Relaxed structures from a DFT study of atomic F adsorbed on Ir(111) precovered with 11.6 F per nm²

They can include metastable forms and reference structures, such as a clean host or a free molecule. Learned potentials proposed many of the starting structures, and made any amorphous part.

A slab (F13Ir96), relaxed in rev-vdW-DF2 with the first 64 atoms held:
109
Lattice="10.9144 0 0 -5.4572 9.4522 0 0 0 27.5" pbc="T T F"
Ir 1.364 0.788 6
Ir 4.093 0.788 6
Ir 6.822 0.788 6
Ir 9.55 0.788 6
Ir 0 3.151 6
Ir 2.729 3.151 6
Ir 5.457 3.151 6
Ir 8.186 3.151 6
Ir -1.364 5.514 6
Ir 1.364 5.514 6
Ir 4.093 5.514 6
Ir 6.822 5.514 6
Ir -2.729 7.877 6
Ir 0 7.877 6
Ir 2.729 7.877 6
Ir 5.457 7.877 6
Ir 0 0 8.228
Ir 2.729 0 8.228
Ir 5.457 0 8.228
Ir 8.186 0 8.228
Ir -1.364 2.363 8.228
Ir 1.364 2.363 8.228
Ir 4.093 2.363 8.228
Ir 6.822 2.363 8.228
Ir -2.729 4.726 8.228
Ir 0 4.726 8.228
Ir 2.729 4.726 8.228
Ir 5.457 4.726 8.228
Ir -4.093 7.089 8.228
Ir -1.364 7.089 8.228
Ir 1.364 7.089 8.228
Ir 4.093 7.089 8.228
Ir 0 1.575 10.456
Ir 2.729 1.575 10.456
Ir 5.457 1.575 10.456
Ir 8.186 1.575 10.456
Ir -1.364 3.938 10.456
Ir 1.364 3.938 10.456
Ir 4.093 3.938 10.456
Ir 6.822 3.938 10.456
Ir -2.729 6.301 10.456
Ir 0 6.301 10.456
Ir 2.729 6.301 10.456
Ir 5.457 6.301 10.456
Ir -4.093 8.665 10.456
Ir -1.364 8.665 10.456
Ir 1.364 8.665 10.456
Ir 4.093 8.665 10.456
Ir 1.364 0.788 12.684
Ir 4.093 0.788 12.684
Ir 6.822 0.788 12.684
Ir 9.55 0.788 12.684
Ir 0 3.151 12.684
Ir 2.729 3.151 12.684
Ir 5.457 3.151 12.684
Ir 8.186 3.151 12.684
Ir -1.364 5.514 12.684
Ir 1.364 5.514 12.684
Ir 4.093 5.514 12.684
Ir 6.822 5.514 12.684
Ir -2.729 7.877 12.684
Ir 0 7.877 12.684
Ir 2.729 7.877 12.684
Ir 5.457 7.877 12.684
Ir 1.369 7.086 14.85
Ir 5.443 0.013 14.912
Ir 8.211 0.014 14.914
Ir 6.826 2.36 14.949
Ir -2.724 4.723 14.949
Ir 0 4.697 14.914
Ir 2.737 4.699 14.913
Ir 5.461 4.724 14.949
Ir -1.383 7.095 14.912
Ir 4.12 7.095 14.913
Ir 0.011 0 14.958
Ir 2.728 0.001 14.957
Ir -1.359 2.36 14.953
Ir 1.37 2.353 14.958
Ir 4.097 2.361 14.954
Ir -4.089 7.087 14.954
Ir 0.05 6.32 17.035
Ir 2.687 6.326 17.034
Ir 1.373 8.612 17.035
Ir 5.474 1.545 17.095
Ir 8.184 1.548 17.096
Ir 0.006 1.572 17.107
Ir 2.74 1.571 17.108
Ir 6.826 3.936 17.095
Ir -1.342 3.954 17.096
Ir 1.371 3.976 17.102
Ir 4.08 3.957 17.094
Ir -2.694 6.302 17.095
Ir 5.435 6.303 17.094
Ir -1.314 8.636 17.095
Ir 4.064 8.64 17.102
Ir -4.084 8.657 17.108
F 5.487 1.529 18.991
F 8.174 1.527 18.992
F 0.007 1.572 18.996
F 2.747 1.571 18.996
F 6.828 3.935 18.984
F -1.328 3.972 18.992
F 1.376 4.041 19.009
F 4.074 3.974 18.99
F -2.673 6.299 18.991
F 5.417 6.3 18.99
F -1.26 8.604 19.003
F 4.01 8.603 19.009
F -4.08 8.651 18.996

A slab (F13Ir96), relaxed in rev-vdW-DF2 with the first 64 atoms held:
109
Lattice="10.9144 0 0 -5.4572 9.4522 0 0 0 27.5" pbc="T T F"
Ir 1.364 0.788 6
Ir 4.093 0.788 6
Ir 6.822 0.788 6
Ir 9.55 0.788 6
Ir 0 3.151 6
Ir 2.729 3.151 6
Ir 5.457 3.151 6
Ir 8.186 3.151 6
Ir -1.364 5.514 6
Ir 1.364 5.514 6
Ir 4.093 5.514 6
Ir 6.822 5.514 6
Ir -2.729 7.877 6
Ir 0 7.877 6
Ir 2.729 7.877 6
Ir 5.457 7.877 6
Ir 0 0 8.228
Ir 2.729 0 8.228
Ir 5.457 0 8.228
Ir 8.186 0 8.228
Ir -1.364 2.363 8.228
Ir 1.364 2.363 8.228
Ir 4.093 2.363 8.228
Ir 6.822 2.363 8.228
Ir -2.729 4.726 8.228
Ir 0 4.726 8.228
Ir 2.729 4.726 8.228
Ir 5.457 4.726 8.228
Ir -4.093 7.089 8.228
Ir -1.364 7.089 8.228
Ir 1.364 7.089 8.228
Ir 4.093 7.089 8.228
Ir 0 1.575 10.456
Ir 2.729 1.575 10.456
Ir 5.457 1.575 10.456
Ir 8.186 1.575 10.456
Ir -1.364 3.938 10.456
Ir 1.364 3.938 10.456
Ir 4.093 3.938 10.456
Ir 6.822 3.938 10.456
Ir -2.729 6.301 10.456
Ir 0 6.301 10.456
Ir 2.729 6.301 10.456
Ir 5.457 6.301 10.456
Ir -4.093 8.665 10.456
Ir -1.364 8.665 10.456
Ir 1.364 8.665 10.456
Ir 4.093 8.665 10.456
Ir 1.364 0.788 12.684
Ir 4.093 0.788 12.684
Ir 6.822 0.788 12.684
Ir 9.55 0.788 12.684
Ir 0 3.151 12.684
Ir 2.729 3.151 12.684
Ir 5.457 3.151 12.684
Ir 8.186 3.151 12.684
Ir -1.364 5.514 12.684
Ir 1.364 5.514 12.684
Ir 4.093 5.514 12.684
Ir 6.822 5.514 12.684
Ir -2.729 7.877 12.684
Ir 0 7.877 12.684
Ir 2.729 7.877 12.684
Ir 5.457 7.877 12.684
Ir 5.455 0.005 14.949
Ir 8.188 0.01 14.948
Ir -2.717 4.721 14.945
Ir -0.008 4.705 14.915
Ir 2.719 4.711 14.879
Ir 5.481 4.713 14.879
Ir -1.385 7.1 14.917
Ir 1.368 7.105 14.892
Ir 4.106 7.109 14.88
Ir 0.005 0.005 14.956
Ir 2.727 0.005 14.957
Ir 1.365 2.355 14.954
Ir 4.093 2.361 14.959
Ir 6.829 2.354 14.95
Ir 9.552 2.355 14.956
Ir 6.818 7.087 14.957
Ir 0.026 6.298 17.033
Ir 2.694 6.305 17.009
Ir 5.439 6.279 17.05
Ir 0.007 1.574 17.107
Ir 2.738 1.592 17.11
Ir 5.454 1.582 17.106
Ir 8.187 1.565 17.103
Ir 6.816 3.946 17.084
Ir -1.345 3.956 17.102
Ir 1.386 3.972 17.096
Ir 4.099 3.966 17.05
Ir -2.715 6.298 17.1
Ir -4.096 8.645 17.107
Ir -1.348 8.642 17.101
Ir 1.367 8.629 17.099
Ir 4.093 8.624 17.099
F 4.4 5.34 18.729
F 0.009 1.573 18.997
F 2.753 1.614 19.005
F 5.451 1.597 19
F 8.191 1.559 18.993
F -1.322 3.979 18.999
F 6.774 3.972 18.985
F 1.463 4.081 19.009
F -2.72 6.293 19.002
F 1.372 8.533 19.006
F 4.092 8.512 19.001
F -4.104 8.62 19.002
F -1.335 8.618 18.998

A slab (F13Ir96), relaxed in rev-vdW-DF2 with the first 64 atoms held:
109
Lattice="10.9144 0 0 -5.4572 9.4522 0 0 0 27.5" pbc="T T F"
Ir 1.364 0.788 6
Ir 4.093 0.788 6
Ir 6.822 0.788 6
Ir 9.55 0.788 6
Ir 0 3.151 6
Ir 2.729 3.151 6
Ir 5.457 3.151 6
Ir 8.186 3.151 6
Ir -1.364 5.514 6
Ir 1.364 5.514 6
Ir 4.093 5.514 6
Ir 6.822 5.514 6
Ir -2.729 7.877 6
Ir 0 7.877 6
Ir 2.729 7.877 6
Ir 5.457 7.877 6
Ir 0 0 8.228
Ir 2.729 0 8.228
Ir 5.457 0 8.228
Ir 8.186 0 8.228
Ir -1.364 2.363 8.228
Ir 1.364 2.363 8.228
Ir 4.093 2.363 8.228
Ir 6.822 2.363 8.228
Ir -2.729 4.726 8.228
Ir 0 4.726 8.228
Ir 2.729 4.726 8.228
Ir 5.457 4.726 8.228
Ir -4.093 7.089 8.228
Ir -1.364 7.089 8.228
Ir 1.364 7.089 8.228
Ir 4.093 7.089 8.228
Ir 0 1.575 10.456
Ir 2.729 1.575 10.456
Ir 5.457 1.575 10.456
Ir 8.186 1.575 10.456
Ir -1.364 3.938 10.456
Ir 1.364 3.938 10.456
Ir 4.093 3.938 10.456
Ir 6.822 3.938 10.456
Ir -2.729 6.301 10.456
Ir 0 6.301 10.456
Ir 2.729 6.301 10.456
Ir 5.457 6.301 10.456
Ir -4.093 8.665 10.456
Ir -1.364 8.665 10.456
Ir 1.364 8.665 10.456
Ir 4.093 8.665 10.456
Ir 1.364 0.788 12.684
Ir 4.093 0.788 12.684
Ir 6.822 0.788 12.684
Ir 9.55 0.788 12.684
Ir 0 3.151 12.684
Ir 2.729 3.151 12.684
Ir 5.457 3.151 12.684
Ir 8.186 3.151 12.684
Ir -1.364 5.514 12.684
Ir 1.364 5.514 12.684
Ir 4.093 5.514 12.684
Ir 6.822 5.514 12.684
Ir -2.729 7.877 12.684
Ir 0 7.877 12.684
Ir 2.729 7.877 12.684
Ir 5.457 7.877 12.684
Ir 0.007 0.007 14.949
Ir 2.729 0.006 14.95
Ir 5.449 0.005 14.918
Ir 8.205 0.006 14.921
Ir -1.35 2.359 14.95
Ir 4.089 2.359 14.95
Ir 6.829 2.359 14.95
Ir -2.705 4.712 14.877
Ir 0.011 4.716 14.95
Ir 2.727 4.716 14.949
Ir 5.442 4.71 14.879
Ir -4.087 7.11 14.879
Ir -1.357 7.085 14.95
Ir 1.368 7.069 14.921
Ir 4.093 7.089 14.943
Ir 1.371 2.359 14.961
Ir 6.826 3.944 17.038
Ir -2.731 6.295 17.038
Ir 5.468 6.295 17.026
Ir 1.372 8.66 17.044
Ir 0.001 1.568 17.108
Ir 2.742 1.568 17.104
Ir 5.483 1.563 17.101
Ir 8.178 1.566 17.106
Ir -1.381 3.948 17.087
Ir 1.371 3.941 17.108
Ir 4.127 3.947 17.094
Ir 0.004 6.312 17.106
Ir 2.74 6.314 17.099
Ir -4.084 8.631 17.094
Ir -1.341 8.648 17.101
Ir 4.088 8.648 17.099
F 6.875 5.481 18.69
F 0.004 1.565 18.997
F 2.745 1.566 18.994
F 5.502 1.567 19.005
F 8.164 1.561 19.008
F 1.375 3.94 18.997
F -1.48 4.005 18.99
F 4.224 4.005 18.997
F 0.002 6.327 19.008
F 2.751 6.329 19.003
F -4.085 8.517 18.997
F -1.335 8.63 19.005
F 4.08 8.632 19.003

A slab (F13Ir96), relaxed in rev-vdW-DF2 with the first 64 atoms held:
109
Lattice="10.9144 0 0 -5.4572 9.4522 0 0 0 27.5" pbc="T T F"
Ir 1.364 0.788 6
Ir 4.093 0.788 6
Ir 6.822 0.788 6
Ir 9.55 0.788 6
Ir 0 3.151 6
Ir 2.729 3.151 6
Ir 5.457 3.151 6
Ir 8.186 3.151 6
Ir -1.364 5.514 6
Ir 1.364 5.514 6
Ir 4.093 5.514 6
Ir 6.822 5.514 6
Ir -2.729 7.877 6
Ir 0 7.877 6
Ir 2.729 7.877 6
Ir 5.457 7.877 6
Ir 0 0 8.228
Ir 2.729 0 8.228
Ir 5.457 0 8.228
Ir 8.186 0 8.228
Ir -1.364 2.363 8.228
Ir 1.364 2.363 8.228
Ir 4.093 2.363 8.228
Ir 6.822 2.363 8.228
Ir -2.729 4.726 8.228
Ir 0 4.726 8.228
Ir 2.729 4.726 8.228
Ir 5.457 4.726 8.228
Ir -4.093 7.089 8.228
Ir -1.364 7.089 8.228
Ir 1.364 7.089 8.228
Ir 4.093 7.089 8.228
Ir 0 1.575 10.456
Ir 2.729 1.575 10.456
Ir 5.457 1.575 10.456
Ir 8.186 1.575 10.456
Ir -1.364 3.938 10.456
Ir 1.364 3.938 10.456
Ir 4.093 3.938 10.456
Ir 6.822 3.938 10.456
Ir -2.729 6.301 10.456
Ir 0 6.301 10.456
Ir 2.729 6.301 10.456
Ir 5.457 6.301 10.456
Ir -4.093 8.665 10.456
Ir -1.364 8.665 10.456
Ir 1.364 8.665 10.456
Ir 4.093 8.665 10.456
Ir 1.364 0.788 12.684
Ir 4.093 0.788 12.684
Ir 6.822 0.788 12.684
Ir 9.55 0.788 12.684
Ir 0 3.151 12.684
Ir 2.729 3.151 12.684
Ir 5.457 3.151 12.684
Ir 8.186 3.151 12.684
Ir -1.364 5.514 12.684
Ir 1.364 5.514 12.684
Ir 4.093 5.514 12.684
Ir 6.822 5.514 12.684
Ir -2.729 7.877 12.684
Ir 0 7.877 12.684
Ir 2.729 7.877 12.684
Ir 5.457 7.877 12.684
Ir 5.462 0.002 14.846
Ir 4.077 2.376 14.913
Ir 6.846 2.376 14.915
Ir -2.725 4.721 14.948
Ir 0.006 4.699 14.927
Ir 2.734 4.723 14.948
Ir -1.378 7.072 14.885
Ir 1.388 7.075 14.884
Ir -1.355 2.349 14.955
Ir 1.366 2.349 14.954
Ir 5.463 4.725 14.952
Ir 4.102 7.082 14.953
Ir 6.819 7.083 14.952
Ir -5.451 9.445 14.962
Ir -2.726 9.443 14.95
Ir 2.735 9.442 14.95
Ir 5.463 1.563 17.023
Ir 0.006 6.293 17.019
Ir 0.01 1.569 17.111
Ir 2.771 1.555 17.097
Ir 8.164 1.556 17.099
Ir -1.351 3.943 17.105
Ir 1.367 3.945 17.102
Ir 4.103 3.918 17.097
Ir 6.826 3.921 17.1
Ir -2.685 6.311 17.094
Ir 2.697 6.317 17.092
Ir 5.461 6.297 17.104
Ir -4.06 8.656 17.105
Ir -1.314 8.674 17.052
Ir 1.329 8.684 17.055
Ir 4.078 8.658 17.105
F 0.004 8.4 18.771
F 2.85 1.517 19.002
F 8.085 1.515 19.004
F 0.012 1.566 19
F 4.111 3.907 18.995
F 6.817 3.904 18.997
F -1.335 3.966 19.002
F 1.361 3.964 18.999
F 5.463 6.296 18.994
F -2.593 6.363 18.997
F 2.595 6.37 18.995
F -4.039 8.656 19
F 4.059 8.658 19

A slab (F13Ir96), relaxed in rev-vdW-DF2 with the first 64 atoms held:
109
Lattice="10.9144 0 0 -5.4572 9.4522 0 0 0 27.5" pbc="T T F"
Ir 1.364 0.788 6
Ir 4.093 0.788 6
Ir 6.822 0.788 6
Ir 9.55 0.788 6
Ir 0 3.151 6
Ir 2.729 3.151 6
Ir 5.457 3.151 6
Ir 8.186 3.151 6
Ir -1.364 5.514 6
Ir 1.364 5.514 6
Ir 4.093 5.514 6
Ir 6.822 5.514 6
Ir -2.729 7.877 6
Ir 0 7.877 6
Ir 2.729 7.877 6
Ir 5.457 7.877 6
Ir 0 0 8.228
Ir 2.729 0 8.228
Ir 5.457 0 8.228
Ir 8.186 0 8.228
Ir -1.364 2.363 8.228
Ir 1.364 2.363 8.228
Ir 4.093 2.363 8.228
Ir 6.822 2.363 8.228
Ir -2.729 4.726 8.228
Ir 0 4.726 8.228
Ir 2.729 4.726 8.228
Ir 5.457 4.726 8.228
Ir -4.093 7.089 8.228
Ir -1.364 7.089 8.228
Ir 1.364 7.089 8.228
Ir 4.093 7.089 8.228
Ir 0 1.575 10.456
Ir 2.729 1.575 10.456
Ir 5.457 1.575 10.456
Ir 8.186 1.575 10.456
Ir -1.364 3.938 10.456
Ir 1.364 3.938 10.456
Ir 4.093 3.938 10.456
Ir 6.822 3.938 10.456
Ir -2.729 6.301 10.456
Ir 0 6.301 10.456
Ir 2.729 6.301 10.456
Ir 5.457 6.301 10.456
Ir -4.093 8.665 10.456
Ir -1.364 8.665 10.456
Ir 1.364 8.665 10.456
Ir 4.093 8.665 10.456
Ir 1.364 0.788 12.684
Ir 4.093 0.788 12.684
Ir 6.822 0.788 12.684
Ir 9.55 0.788 12.684
Ir 0 3.151 12.684
Ir 2.729 3.151 12.684
Ir 5.457 3.151 12.684
Ir 8.186 3.151 12.684
Ir -1.364 5.514 12.684
Ir 1.364 5.514 12.684
Ir 4.093 5.514 12.684
Ir 6.822 5.514 12.684
Ir -2.729 7.877 12.684
Ir 0 7.877 12.684
Ir 2.729 7.877 12.684
Ir 5.457 7.877 12.684
Ir 0.002 0.005 14.946
Ir 1.356 2.368 14.922
Ir 4.107 2.363 14.918
Ir -2.703 4.711 14.88
Ir 2.725 4.722 14.946
Ir 5.448 4.716 14.877
Ir -4.089 7.102 14.877
Ir 4.093 7.089 14.949
Ir -2.721 9.44 14.918
Ir 0.006 9.449 14.95
Ir -1.359 2.353 14.951
Ir 6.833 2.358 14.954
Ir 0.011 4.726 14.951
Ir -1.354 7.082 14.954
Ir 1.368 7.086 14.957
Ir 2.733 9.451 14.957
Ir 2.735 1.571 17.04
Ir 6.823 3.946 17.04
Ir -2.734 6.296 17.04
Ir 5.473 6.292 17.028
Ir 0.026 1.57 17.102
Ir 5.448 1.585 17.102
Ir 8.186 1.585 17.107
Ir -1.378 3.946 17.089
Ir 1.382 3.919 17.102
Ir 4.116 3.929 17.096
Ir -0.008 6.296 17.107
Ir 2.753 6.291 17.102
Ir -4.073 8.649 17.096
Ir 4.114 8.649 17.102
Ir -1.377 8.668 17.102
Ir 1.368 8.663 17.104
F 6.866 5.486 18.695
F 0.057 1.565 19
F 5.438 1.608 19.005
F 8.178 1.606 19.002
F 1.402 3.894 19
F -1.473 4.001 18.992
F 4.207 3.982 19.004
F -0.03 6.293 19.002
F 2.781 6.289 18.997
F -4.074 8.543 19.004
F 4.13 8.626 18.997
F -1.402 8.665 19.005
F 1.369 8.662 18.994
